Relaxed structures from a DFT study of As on Ta's site in Ta2O5 (C2/c)

They can include metastable forms and reference structures, such as a clean host or a free molecule. Learned potentials proposed many of the starting structures, and made any amorphous part.

A periodic cell (AsO120Ta47, charge -2), relaxed in r2SCAN:
168
Lattice="-12.8228 0 -0.0563 -3.7247 7.3006 -10.7666 -3.7247 -7.3006 -10.7666" pbc="T T T"
O -7.858 0.563 -20.3
O -10.589 -0.34 -19.542
O -13.11 0.259 -19
O -16.003 -0.294 -18.732
O -12.083 -2.093 -18.185
O -18.469 0.325 -17.942
Ta -10.237 -1.187 -17.614
Ta -16.7 1.205 -17.643
O -8.464 -0.488 -17.518
O -14.873 1.903 -17.461
Ta -6.681 -1.191 -17.409
Ta -13.12 1.236 -17.424
O -17.664 -2.107 -16.865
O -11.246 0.341 -16.863
O -17.679 2.797 -16.867
O -7.36 -2.71 -16.294
O -13.746 -0.295 -16.307
O -7.348 2.15 -16.304
O -10.247 -2.166 -16.043
O -16.618 0.278 -15.991
O -10.239 2.697 -16.024
O -12.751 -2.793 -15.492
O -12.74 2.073 -15.491
O -6.358 -0.376 -15.405
Ta -10.904 -3.666 -14.915
Ta -17.304 -1.205 -14.945
Ta -10.915 1.178 -14.923
Ta -17.328 3.632 -14.945
O -9.131 -4.373 -14.821
O -15.545 -1.969 -14.841
O -9.128 0.482 -14.832
O -15.553 2.929 -14.839
Ta -7.352 -3.656 -14.721
Ta -13.774 -1.259 -14.734
Ta -7.357 1.19 -14.727
Ta -13.775 3.637 -14.75
O -11.932 -0.356 -14.182
O -11.892 4.491 -14.197
O -5.528 -2.778 -14.142
O -5.513 2.083 -14.14
O -14.388 5.109 -13.652
O -14.435 -4.598 -13.626
O -8.04 -2.158 -13.607
O -14.446 0.253 -13.627
O -8.018 2.7 -13.61
O -17.332 -5.126 -13.366
O -17.344 4.604 -13.373
O -10.906 -2.706 -13.346
O -17.329 -0.282 -13.341
O -10.891 2.13 -13.349
O -7.026 -4.515 -12.781
O -13.425 -2.101 -12.796
O -7.02 0.358 -12.766
O -13.405 2.749 -12.819
O -7.015 5.221 -12.781
Ta -11.597 -6.066 -12.215
O -9.823 -5.347 -12.152
Ta -5.175 -3.597 -12.211
O -16.234 -2.87 -12.185
Ta -11.606 -1.215 -12.224
Ta -5.169 1.229 -12.199
O -16.215 1.935 -12.159
Ta -11.557 3.641 -12.235
Ta -5.168 6.118 -12.197
Ta -8.048 -6.059 -12.053
O -9.82 -0.486 -12.147
Ta -14.435 1.234 -12.066
O -9.786 4.366 -12.149
Ta -14.49 -3.675 -12.02
Ta -8.051 -1.186 -12.041
Ta -8.015 3.672 -12.041
Ta -14.431 6.099 -12.042
O -12.547 5.155 -11.552
O -6.195 -2.057 -11.463
O -12.607 0.342 -11.482
O -6.181 2.784 -11.46
O -12.628 -4.54 -11.449
O -15.296 -5.075 -10.992
O -15.125 4.528 -11.007
O -8.696 -2.684 -10.917
O -15.109 -0.268 -10.941
O -8.695 2.165 -10.923
O -8.703 7.041 -10.932
O -11.54 -7.027 -10.654
O -11.556 -2.145 -10.658
O -11.564 2.68 -10.655
O -5.241 -4.539 -10.631
O -5.177 0.286 -10.615
O -5.173 5.141 -10.633
O -13.981 6.762 -10.261
O -7.724 -5.201 -10.112
O -14.089 -2.776 -10.107
O -7.688 -0.339 -10.088
O -14.09 2.084 -10.118
O -7.682 4.525 -10.098
Ta -12.304 6.077 -9.564
Ta -5.88 -6.079 -9.529
Ta -12.253 -3.665 -9.51
Ta -5.848 -1.232 -9.517
Ta -12.253 1.201 -9.538
Ta -5.845 3.637 -9.518
O -10.477 5.346 -9.491
As -15.303 -5.941 -9.437
O -10.463 -4.355 -9.447
O -4.069 -1.926 -9.419
Ta -15.11 -1.233 -9.372
O -10.476 0.487 -9.439
Ta -8.704 1.202 -9.352
O -4.068 2.931 -9.411
Ta -15.112 3.646 -9.396
Ta -8.741 6.066 -9.361
Ta -8.703 -3.657 -9.345
O -6.856 -2.769 -8.769
O -13.282 -0.333 -8.795
O -6.86 2.092 -8.775
O -13.259 4.486 -8.805
O -13.098 -5.113 -8.646
O -3.061 -4.51 -8.292
O -9.368 -2.141 -8.238
O -2.964 0.269 -8.204
O -9.373 2.702 -8.238
O -2.925 5.161 -8.238
O -12.209 -2.622 -7.975
O -12.252 2.152 -7.961
O -5.861 -5.124 -7.94
O -5.846 -0.264 -7.946
O -5.84 4.598 -7.949
O -8.368 -4.515 -7.407
O -14.756 -2.09 -7.431
O -8.353 0.354 -7.405
O -14.769 2.779 -7.434
Ta -12.929 3.671 -6.86
Ta -6.505 -3.635 -6.822
Ta -12.912 -1.188 -6.848
Ta -6.515 1.234 -6.825
O -11.15 4.373 -6.765
Ta -2.951 -3.657 -6.669
O -4.735 -2.927 -6.702
Ta -9.371 -1.193 -6.658
O -11.141 -0.464 -6.731
O -4.739 1.945 -6.733
Ta -9.373 3.673 -6.669
Ta -2.96 1.242 -6.638
O -7.53 -2.08 -6.091
O -13.949 0.356 -6.113
O -7.53 2.779 -6.096
O -10.037 -2.708 -5.566
O -10.039 2.165 -5.554
O -3.634 -0.264 -5.529
O -12.926 -2.152 -5.276
O -6.515 0.268 -5.26
O -12.924 2.697 -5.29
O -2.624 -2.774 -4.697
O -9.024 -0.344 -4.718
O -2.617 2.09 -4.694
Ta -13.599 1.208 -4.167
O -5.41 -1.938 -4.051
Ta -7.192 -1.242 -4.137
O -11.823 0.5 -4.072
Ta -3.634 -1.238 -3.964
Ta -10.046 1.21 -3.974
O -1.796 -0.34 -3.378
O -8.203 2.094 -3.409
O -4.312 0.272 -2.855
O -7.193 -0.268 -2.575
O -9.693 0.345 -2.054
O -12.484 -0.509 -1.423
O -2.482 0.357 -0.715

A periodic cell (AsO120Ta47, charge -1, atomic moments summing to 0.9 μB), relaxed in r2SCAN:
168
Lattice="-12.8228 0 -0.0563 -3.7247 7.3006 -10.7666 -3.7247 -7.3006 -10.7666" pbc="T T T"
O -17.781 -0.403 -20.965
O -7.724 0.561 -20.226
O -10.559 -0.341 -19.55
O -13.087 0.268 -18.999
O -15.995 -0.279 -18.736
O -12.082 -2.086 -18.188
O -18.49 0.35 -18.083
Ta -10.24 -1.186 -17.613
Ta -16.678 1.22 -17.642
O -8.466 -0.486 -17.518
O -14.879 1.924 -17.517
Ta -6.684 -1.182 -17.427
Ta -13.111 1.239 -17.424
O -17.667 -2.091 -16.884
O -11.254 0.344 -16.857
O -17.67 2.791 -16.884
O -7.353 -2.7 -16.298
O -13.761 -0.276 -16.309
O -7.348 2.151 -16.309
O -10.245 -2.163 -16.041
O -16.649 0.278 -16.035
O -10.236 2.697 -16.028
O -12.753 -2.785 -15.497
O -12.747 2.089 -15.491
O -6.353 -0.359 -15.443
Ta -10.902 -3.663 -14.921
Ta -17.321 -1.221 -14.949
Ta -10.923 1.193 -14.911
Ta -17.324 3.628 -14.949
O -9.13 -4.373 -14.826
O -15.552 -1.952 -14.85
O -9.138 0.492 -14.825
O -15.548 2.928 -14.847
Ta -7.352 -3.66 -14.733
Ta -13.776 -1.253 -14.741
Ta -7.364 1.192 -14.729
Ta -13.779 3.654 -14.739
O -11.936 -0.353 -14.173
O -11.907 4.511 -14.181
O -5.518 -2.781 -14.145
O -5.517 2.084 -14.149
O -14.435 -4.615 -13.613
O -8.03 -2.165 -13.61
O -14.443 0.255 -13.629
O -8.024 2.704 -13.615
O -14.408 5.132 -13.63
O -17.324 -5.134 -13.375
O -17.33 -0.276 -13.362
O -17.335 4.592 -13.376
O -10.911 -2.706 -13.347
O -10.909 2.154 -13.342
O -7.009 -4.519 -12.782
O -13.431 -2.114 -12.796
O -7.019 0.351 -12.779
O -13.417 2.768 -12.811
O -7.013 5.213 -12.788
Ta -11.573 -6.065 -12.232
Ta -5.17 -3.618 -12.208
O -16.214 -2.927 -12.159
Ta -11.6 -1.216 -12.225
Ta -5.174 1.232 -12.203
O -16.218 1.935 -12.165
Ta -11.578 3.667 -12.227
Ta -5.173 6.1 -12.208
O -9.797 -5.352 -12.146
O -9.816 -0.499 -12.141
Ta -14.439 1.234 -12.068
O -9.8 4.373 -12.141
Ta -8.022 -6.062 -12.039
Ta -14.454 -3.682 -12.017
Ta -8.043 -1.196 -12.042
Ta -8.027 3.669 -12.043
Ta -14.448 6.133 -12.038
O -12.596 -4.531 -11.468
O -6.185 -2.077 -11.464
O -12.605 0.34 -11.485
O -6.188 2.782 -11.464
O -12.585 5.195 -11.511
O -15.119 4.574 -10.982
O -15.177 -5.147 -10.929
O -8.69 -2.701 -10.923
O -15.11 -0.27 -10.949
O -8.698 2.163 -10.929
O -8.69 7.041 -10.928
O -11.554 -7.02 -10.663
O -11.571 -2.162 -10.654
O -11.577 2.694 -10.658
O -5.19 -4.578 -10.634
O -5.176 0.275 -10.628
O -5.171 5.141 -10.633
O -7.672 -5.213 -10.099
O -14.085 -2.781 -10.112
O -7.686 -0.346 -10.095
O -14.094 2.085 -10.124
O -7.687 4.525 -10.1
Ta -12.311 6.098 -9.566
Ta -5.793 -6.109 -9.524
Ta -12.244 -3.676 -9.525
Ta -5.843 -1.236 -9.519
Ta -12.254 1.2 -9.544
Ta -5.847 3.637 -9.518
O -10.493 5.383 -9.48
As -15.188 -5.958 -9.389
O -10.462 -4.374 -9.445
Ta -8.685 -3.681 -9.357
O -4.064 -1.936 -9.421
Ta -15.109 -1.235 -9.381
O -10.477 0.491 -9.447
Ta -8.702 1.198 -9.357
O -4.07 2.93 -9.423
Ta -15.116 3.641 -9.396
Ta -8.731 6.067 -9.359
O -6.851 -2.78 -8.776
O -13.273 -0.345 -8.8
O -6.861 2.088 -8.78
O -13.271 4.513 -8.809
O -13.213 -5.168 -8.747
O -2.971 -4.581 -8.284
O -9.359 -2.163 -8.243
O -2.957 0.266 -8.211
O -9.371 2.703 -8.244
O -2.949 5.148 -8.233
O -5.841 -5.136 -7.953
O -12.231 -2.676 -7.97
O -5.845 -0.267 -7.95
O -12.257 2.161 -7.973
O -5.845 4.595 -7.947
O -8.353 -4.522 -7.409
O -14.762 -2.099 -7.44
O -8.353 0.349 -7.413
O -14.769 2.782 -7.442
Ta -12.915 -1.196 -6.857
Ta -12.929 3.676 -6.867
Ta -6.506 -3.645 -6.832
O -11.142 -0.485 -6.756
Ta -6.513 1.236 -6.833
O -11.149 4.375 -6.771
Ta -2.946 -3.658 -6.665
O -4.723 -2.946 -6.743
Ta -9.366 -1.204 -6.674
O -4.736 1.942 -6.743
Ta -9.374 3.671 -6.674
Ta -2.958 1.241 -6.646
O -7.524 -2.088 -6.095
O -13.944 0.349 -6.122
O -7.53 2.781 -6.099
O -10.038 -2.701 -5.559
O -10.039 2.17 -5.555
O -3.634 -0.264 -5.533
O -12.928 -2.159 -5.285
O -6.513 0.27 -5.266
O -12.929 2.702 -5.297
O -2.623 -2.784 -4.72
O -9.02 -0.345 -4.727
O -2.614 2.087 -4.701
Ta -13.595 1.203 -4.177
O -5.406 -1.939 -4.062
Ta -7.187 -1.238 -4.149
O -11.817 0.497 -4.085
Ta -3.632 -1.236 -3.969
Ta -10.04 1.202 -3.983
O -1.789 -0.349 -3.387
O -8.199 2.093 -3.414
O -4.29 0.266 -2.842
O -7.179 -0.268 -2.581
O -9.685 0.346 -2.055
O -12.498 -0.494 -1.426
O -2.449 0.35 -0.696

A periodic cell (AsO120Ta47, charge +1, atomic moments summing to 0.8 μB), relaxed in r2SCAN:
168
Lattice="-12.8228 0 -0.0563 -3.7247 7.3006 -10.7666 -3.7247 -7.3006 -10.7666" pbc="T T T"
O -17.914 -0.176 -20.843
O -7.614 0.56 -20.124
O -10.539 -0.352 -19.554
O -13.064 0.287 -19.009
O -15.971 -0.257 -18.724
O -18.513 0.391 -18.3
O -12.068 -2.079 -18.168
Ta -10.236 -1.204 -17.589
Ta -16.593 1.252 -17.621
O -8.462 -0.485 -17.504
O -14.845 1.97 -17.538
Ta -6.701 -1.217 -17.405
Ta -13.06 1.243 -17.436
O -17.672 -2.072 -16.9
O -17.658 2.775 -16.901
O -11.255 0.347 -16.846
O -7.36 -2.702 -16.3
O -13.774 -0.256 -16.332
O -7.35 2.15 -16.322
O -16.668 0.269 -16.073
O -10.227 -2.161 -16.015
O -10.23 2.701 -16.031
O -12.744 -2.766 -15.486
O -6.338 -0.337 -15.488
O -12.748 2.102 -15.482
Ta -17.323 3.632 -14.956
Ta -10.911 -3.664 -14.91
Ta -17.325 -1.237 -14.942
Ta -10.907 1.22 -14.894
O -15.547 2.929 -14.855
O -9.133 -4.373 -14.813
O -15.544 -1.932 -14.846
Ta -13.771 -1.217 -14.768
O -9.136 0.503 -14.805
Ta -7.358 -3.678 -14.723
Ta -7.356 1.207 -14.734
Ta -13.775 3.644 -14.74
O -11.922 -0.346 -14.152
O -5.521 2.087 -14.156
O -11.938 4.538 -14.157
O -5.506 -2.782 -14.144
O -14.445 -4.643 -13.58
O -8.017 -2.166 -13.614
O -14.424 0.271 -13.636
O -8.029 2.708 -13.617
O -14.456 5.148 -13.611
O -17.326 -5.144 -13.379
O -17.322 -0.267 -13.379
O -17.328 4.585 -13.379
O -10.921 -2.702 -13.333
O -10.92 2.188 -13.33
O -7.001 -4.522 -12.785
O -13.44 -2.102 -12.809
O -7.007 0.343 -12.788
O -13.429 2.796 -12.797
O -7.013 5.206 -12.789
Ta -11.549 -6.095 -12.251
Ta -5.163 -3.648 -12.202
Ta -11.554 -1.182 -12.229
Ta -5.175 1.24 -12.202
O -16.216 1.94 -12.167
Ta -11.6 3.699 -12.215
Ta -5.18 6.083 -12.212
O -9.789 -5.369 -12.122
Ta -14.374 -3.607 -12.059
O -16.19 -3.007 -12.1
O -9.793 -0.496 -12.113
Ta -14.444 1.238 -12.063
O -9.814 4.38 -12.123
Ta -14.474 6.142 -12.063
Ta -7.999 -6.071 -12.021
Ta -8.006 -1.208 -12.039
Ta -8.039 3.666 -12.042
O -12.645 -4.571 -11.467
O -6.176 -2.097 -11.465
O -12.587 0.346 -11.485
O -6.187 2.781 -11.462
O -12.622 5.255 -11.447
O -15.096 -0.276 -10.96
O -8.688 -2.713 -10.932
O -8.695 2.166 -10.925
O -15.105 4.655 -10.922
O -8.688 7.023 -10.927
O -15.111 -5.262 -10.817
O -11.593 -7.027 -10.654
O -11.612 -2.197 -10.67
O -11.595 2.718 -10.654
O -5.147 -4.616 -10.626
O -5.173 0.267 -10.637
O -5.167 5.141 -10.626
O -7.647 -5.221 -10.094
O -14.107 -2.811 -10.116
O -7.678 -0.349 -10.097
O -14.097 2.094 -10.131
O -7.677 4.523 -10.095
Ta -5.694 -6.137 -9.51
O -10.474 -4.382 -9.454
Ta -12.246 -3.681 -9.545
Ta -5.838 -1.232 -9.511
Ta -12.249 1.201 -9.546
Ta -5.835 3.633 -9.513
Ta -12.214 6.079 -9.532
Ta -8.672 -3.701 -9.377
O -4.062 -1.941 -9.426
Ta -15.115 -1.235 -9.382
O -10.475 0.5 -9.449
Ta -8.694 1.197 -9.354
O -4.056 2.933 -9.43
Ta -15.104 3.64 -9.38
O -10.464 5.386 -9.419
Ta -8.654 6.082 -9.349
As -15.028 -6.11 -9.19
O -13.323 -5.261 -8.806
O -6.85 -2.786 -8.783
O -13.263 -0.354 -8.81
O -6.856 2.087 -8.776
O -13.273 4.551 -8.802
O -2.897 -4.651 -8.282
O -9.355 -2.184 -8.245
O -2.952 0.267 -8.219
O -9.363 2.703 -8.235
O -2.972 5.135 -8.207
O -5.827 -5.15 -7.958
O -12.268 -2.733 -7.971
O -12.264 2.176 -7.98
O -5.84 -0.27 -7.941
O -5.841 4.592 -7.938
O -14.766 -2.103 -7.457
O -8.333 -4.519 -7.411
O -8.349 0.344 -7.413
O -14.767 2.788 -7.444
Ta -12.921 -1.198 -6.868
Ta -12.92 3.675 -6.86
Ta -6.496 -3.647 -6.846
O -4.708 -2.958 -6.784
O -11.145 -0.508 -6.784
Ta -6.513 1.238 -6.83
O -11.146 4.381 -6.764
Ta -2.937 -3.666 -6.679
Ta -9.364 -1.215 -6.689
O -4.736 1.943 -6.745
Ta -9.37 3.67 -6.669
Ta -2.96 1.24 -6.65
O -7.516 -2.095 -6.091
O -13.941 0.344 -6.13
O -7.528 2.784 -6.083
O -10.035 -2.692 -5.543
O -3.633 -0.262 -5.534
O -10.038 2.186 -5.535
O -12.932 -2.163 -5.295
O -6.512 0.274 -5.258
O -12.933 2.707 -5.292
O -2.624 -2.795 -4.746
O -9.018 -0.341 -4.729
O -2.615 2.087 -4.706
Ta -7.179 -1.242 -4.167
Ta -13.593 1.192 -4.184
O -5.406 -1.944 -4.066
O -11.816 0.488 -4.1
Ta -3.627 -1.237 -3.973
Ta -10.041 1.185 -3.984
O -1.789 -0.357 -3.396
O -8.199 2.091 -3.39
O -4.277 0.259 -2.829
O -7.172 -0.28 -2.575
O -9.687 0.338 -2.049
O -12.518 -0.475 -1.429
O -2.433 0.345 -0.674

A periodic cell (AsO120Ta47, charge +2), relaxed in r2SCAN:
168
Lattice="-12.8228 0 -0.0563 -3.7247 7.3006 -10.7666 -3.7247 -7.3006 -10.7666" pbc="T T T"
O -7.683 0.593 -20.011
O -10.518 -0.362 -19.537
O -13.063 0.258 -19.027
O -16.027 -0.259 -18.832
O -18.546 0.408 -18.306
O -12.031 -2.092 -18.155
Ta -16.595 1.237 -17.651
Ta -10.21 -1.233 -17.557
O -14.843 1.934 -17.569
O -8.448 -0.498 -17.465
Ta -13.051 1.221 -17.459
Ta -6.703 -1.257 -17.37
O -17.663 -2.09 -16.9
O -11.242 0.328 -16.851
O -17.662 2.758 -16.895
O -13.768 -0.279 -16.355
O -7.361 -2.733 -16.294
O -7.35 2.159 -16.308
O -16.66 0.236 -16.113
O -10.205 -2.182 -15.987
O -10.242 2.695 -16.023
O -12.731 -2.781 -15.482
O -6.323 -0.348 -15.487
O -12.743 2.064 -15.498
Ta -10.901 -3.69 -14.893
Ta -17.305 -1.246 -14.941
Ta -10.889 1.191 -14.904
O -15.526 2.892 -14.868
Ta -17.292 3.605 -14.947
O -9.12 -4.392 -14.789
O -15.529 -1.945 -14.843
Ta -13.755 -1.225 -14.787
O -9.122 0.487 -14.804
Ta -13.749 3.599 -14.782
Ta -7.346 -3.698 -14.702
Ta -7.34 1.196 -14.73
O -11.912 -0.364 -14.156
O -5.507 2.073 -14.158
O -11.946 4.529 -14.165
O -5.488 -2.79 -14.14
O -14.483 5.113 -13.672
O -14.426 -4.66 -13.593
O -8.001 -2.175 -13.613
O -14.41 0.261 -13.646
O -8.015 2.697 -13.617
O -17.318 -5.154 -13.374
O -17.3 -0.272 -13.383
O -17.326 4.565 -13.378
O -10.919 -2.717 -13.321
O -10.917 2.168 -13.337
O -6.989 -4.531 -12.773
O -13.433 -2.113 -12.819
O -6.991 0.333 -12.789
O -13.427 2.791 -12.809
O -7.009 5.207 -12.786
Ta -11.556 -6.124 -12.235
Ta -5.132 -3.65 -12.198
Ta -11.533 -1.188 -12.222
Ta -5.156 1.23 -12.197
O -16.198 1.935 -12.167
Ta -11.59 3.67 -12.238
Ta -14.482 6.114 -12.166
Ta -5.186 6.073 -12.211
O -9.797 -5.401 -12.092
Ta -14.312 -3.616 -12.082
O -16.148 -3.071 -12.068
O -9.777 -0.504 -12.11
Ta -14.429 1.225 -12.073
O -9.808 4.362 -12.131
Ta -7.996 -6.067 -12.01
Ta -7.986 -1.216 -12.037
Ta -8.027 3.654 -12.044
O -12.621 -4.587 -11.464
O -6.157 -2.105 -11.463
O -12.577 0.341 -11.493
O -6.169 2.773 -11.464
O -12.609 5.257 -11.427
O -15.081 -0.29 -10.959
O -8.68 -2.722 -10.935
O -8.682 2.162 -10.925
O -15.055 4.787 -10.853
O -8.666 7.003 -10.926
O -15.087 -5.522 -10.81
O -11.631 -2.197 -10.664
O -11.587 2.717 -10.661
O -11.633 -7.098 -10.648
O -5.14 -4.614 -10.618
O -5.16 0.258 -10.634
O -5.139 5.134 -10.627
O -14.432 -6.888 -10.428
O -7.652 -5.224 -10.081
O -14.13 -2.862 -10.122
O -7.665 -0.356 -10.098
O -14.085 2.11 -10.144
O -7.632 4.508 -10.103
Ta -5.745 -6.099 -9.503
O -10.487 -4.388 -9.453
Ta -12.263 -3.685 -9.533
Ta -5.83 -1.242 -9.505
O -10.464 0.5 -9.456
Ta -12.239 1.194 -9.547
O -4.015 2.938 -9.45
Ta -5.804 3.619 -9.514
Ta -12.026 5.938 -9.536
Ta -8.693 -3.687 -9.366
O -4.052 -1.942 -9.416
Ta -15.103 -1.244 -9.383
Ta -8.679 1.192 -9.355
Ta -15.072 3.649 -9.375
O -10.331 5.259 -9.373
Ta -8.545 6.082 -9.344
As -15.197 -5.945 -9.013
O -13.416 -5.2 -8.759
O -6.854 -2.786 -8.775
O -13.254 -0.36 -8.817
O -6.834 2.082 -8.777
O -13.224 4.538 -8.809
O -9.361 -2.177 -8.254
O -3.019 -4.508 -8.245
O -2.939 0.264 -8.223
O -9.341 2.694 -8.234
O -2.945 5.133 -8.194
O -12.257 -2.723 -7.971
O -12.25 2.164 -7.979
O -5.853 -5.132 -7.937
O -5.829 -0.275 -7.938
O -5.813 4.586 -7.939
O -14.749 2.792 -7.458
O -8.349 -4.524 -7.409
O -14.758 -2.085 -7.435
O -8.338 0.338 -7.415
Ta -12.912 -1.199 -6.855
Ta -6.507 -3.64 -6.83
O -11.135 -0.502 -6.774
Ta -6.498 1.23 -6.829
Ta -12.9 3.659 -6.847
O -11.129 4.381 -6.769
O -4.728 -2.918 -6.722
Ta -9.361 -1.208 -6.689
Ta -2.945 1.236 -6.656
O -4.72 1.939 -6.743
Ta -9.349 3.667 -6.673
Ta -2.955 -3.582 -6.57
O -7.522 -2.093 -6.089
O -13.93 0.344 -6.129
O -7.514 2.775 -6.074
O -10.026 -2.718 -5.568
O -10.028 2.179 -5.553
O -3.623 -0.264 -5.535
O -12.923 -2.179 -5.294
O -6.504 0.266 -5.254
O -12.914 2.698 -5.283
O -2.613 -2.783 -4.711
O -9.014 -0.353 -4.738
O -2.599 2.081 -4.704
Ta -7.173 -1.245 -4.163
Ta -13.585 1.181 -4.175
O -5.402 -1.948 -4.056
O -11.806 0.477 -4.107
Ta -3.636 -1.208 -3.954
Ta -10.034 1.181 -4.008
O -1.793 -0.358 -3.396
O -8.185 2.066 -3.378
O -4.287 0.273 -2.827
O -7.162 -0.299 -2.567
O -9.671 0.306 -2.087
O -12.523 -0.495 -1.506
O -2.433 0.339 -0.665

A periodic cell (AsO120Ta47, charge +2), relaxed in r2SCAN:
168
Lattice="-12.8228 0 -0.0563 -3.7247 7.3006 -10.7666 -3.7247 -7.3006 -10.7666" pbc="T T T"
O -17.821 -0.263 -20.739
O -7.583 0.696 -20.444
As -18.542 1.146 -19.838
O -10.524 -0.337 -19.566
O -13.032 0.309 -19.032
O -15.932 -0.248 -18.688
O -12.062 -2.065 -18.18
O -18.461 0.35 -18.239
Ta -10.217 -1.196 -17.603
O -8.435 -0.473 -17.553
Ta -16.515 1.251 -17.544
Ta -13.01 1.265 -17.462
O -14.797 2.009 -17.521
Ta -6.701 -1.264 -17.37
O -17.654 -2.079 -16.878
O -11.235 0.368 -16.861
O -17.62 2.76 -16.889
O -13.773 -0.237 -16.389
O -7.373 -2.722 -16.295
O -7.337 2.153 -16.301
O -10.22 -2.149 -16.028
O -16.602 0.276 -16.011
O -10.213 2.731 -16.036
O -12.739 -2.737 -15.498
O -6.312 -0.341 -15.482
O -12.728 2.111 -15.492
Ta -10.92 -3.652 -14.915
Ta -17.314 -1.246 -14.923
Ta -10.883 1.252 -14.907
Ta -17.307 3.636 -14.936
O -9.145 -4.37 -14.809
O -15.522 -1.926 -14.837
Ta -13.763 -1.169 -14.823
O -9.121 0.505 -14.818
O -15.528 2.938 -14.845
Ta -7.369 -3.7 -14.704
Ta -7.343 1.205 -14.724
Ta -13.753 3.647 -14.743
O -11.907 -0.322 -14.173
O -11.928 4.548 -14.156
O -5.507 -2.787 -14.147
O -5.5 2.086 -14.149
O -14.412 0.303 -13.667
O -14.467 -4.628 -13.561
O -8.01 -2.157 -13.62
O -8.016 2.706 -13.616
O -14.436 5.149 -13.604
O -17.334 -5.151 -13.364
O -17.316 -0.277 -13.359
O -17.334 4.593 -13.372
O -10.918 -2.669 -13.346
O -10.904 2.199 -13.333
O -13.425 -2.03 -12.863
O -7.02 -4.519 -12.787
O -6.99 0.353 -12.785
O -13.413 2.798 -12.796
O -7.015 5.214 -12.797
Ta -11.503 -1.118 -12.269
Ta -11.583 -6.095 -12.226
Ta -5.159 -3.63 -12.219
Ta -5.153 1.251 -12.198
O -16.197 1.944 -12.161
Ta -11.589 3.706 -12.203
Ta -5.188 6.102 -12.204
Ta -8.042 -6.086 -12.072
O -9.819 -5.354 -12.129
Ta -14.339 -3.469 -12.133
O -16.187 -3.001 -12.105
O -9.76 -0.455 -12.115
Ta -14.424 1.242 -12.075
O -9.804 4.388 -12.124
Ta -14.461 6.123 -12.055
Ta -7.971 -1.197 -12.048
Ta -8.03 3.672 -12.045
O -12.767 -4.591 -11.451
O -6.17 -2.07 -11.476
O -12.571 0.361 -11.505
O -6.177 2.788 -11.462
O -12.608 5.255 -11.436
O -15.071 -0.297 -10.979
O -8.688 -2.694 -10.935
O -8.69 2.172 -10.926
O -15.098 4.64 -10.919
O -8.69 7.036 -10.935
O -11.639 -2.178 -10.72
O -11.579 -7.019 -10.636
O -5.22 -4.55 -10.627
O -5.159 0.284 -10.626
O -11.585 2.719 -10.649
O -5.17 5.155 -10.622
O -15.731 -5.714 -10.548
O -7.665 -5.213 -10.076
O -14.168 -2.877 -10.145
O -7.67 -0.339 -10.096
O -14.089 2.088 -10.128
O -7.674 4.528 -10.1
Ta -12.242 -3.633 -9.593
Ta -5.903 -6.029 -9.542
O -10.481 -4.36 -9.48
Ta -5.834 -1.21 -9.512
O -10.47 0.498 -9.456
Ta -12.245 1.204 -9.54
Ta -5.83 3.636 -9.518
Ta -12.237 6.08 -9.497
Ta -8.705 -3.625 -9.352
O -4.064 -1.938 -9.428
Ta -15.122 -1.229 -9.385
Ta -8.693 1.207 -9.357
O -4.053 2.936 -9.421
Ta -15.098 3.632 -9.376
O -10.458 5.383 -9.424
Ta -8.678 6.068 -9.362
O -13.27 -5.275 -8.808
O -6.852 -2.768 -8.784
O -13.264 -0.361 -8.828
O -6.854 2.096 -8.772
O -13.256 4.532 -8.784
O -2.84 -4.751 -8.188
O -9.372 -2.154 -8.241
O -2.954 0.268 -8.23
O -9.364 2.709 -8.236
O -2.95 5.139 -8.203
O -12.273 -2.721 -8.007
O -12.253 2.159 -7.965
O -5.826 -5.14 -7.947
O -5.839 -0.263 -7.933
O -5.836 4.601 -7.943
O -14.757 -2.115 -7.472
O -8.313 -4.485 -7.425
O -8.352 0.355 -7.406
O -14.761 2.782 -7.436
Ta -12.933 -1.198 -6.868
Ta -6.48 -3.593 -6.836
O -4.684 -2.957 -6.793
O -11.153 -0.5 -6.784
Ta -6.512 1.247 -6.827
Ta -12.912 3.664 -6.85
O -11.142 4.383 -6.759
Ta -2.914 -3.683 -6.666
Ta -9.375 -1.178 -6.662
Ta -2.961 1.236 -6.652
O -4.732 1.946 -6.736
Ta -9.364 3.683 -6.675
O -7.513 -2.07 -6.09
O -13.94 0.339 -6.133
O -7.529 2.796 -6.08
O -10.025 -2.679 -5.541
O -3.626 -0.277 -5.547
O -10.038 2.204 -5.525
O -12.923 -2.169 -5.305
O -12.934 2.702 -5.279
O -6.519 0.289 -5.25
O -2.607 -2.802 -4.743
O -9.028 -0.323 -4.723
O -2.622 2.082 -4.703
Ta -7.178 -1.223 -4.151
Ta -13.595 1.189 -4.174
O -5.41 -1.938 -4.07
O -11.817 0.494 -4.092
Ta -3.62 -1.254 -3.987
Ta -10.05 1.212 -3.974
O -1.802 -0.356 -3.402
O -8.215 2.121 -3.379
O -4.313 0.263 -2.869
O -7.192 -0.263 -2.562
O -9.701 0.349 -2.025
O -12.51 -0.51 -1.447
O -2.465 0.364 -0.716
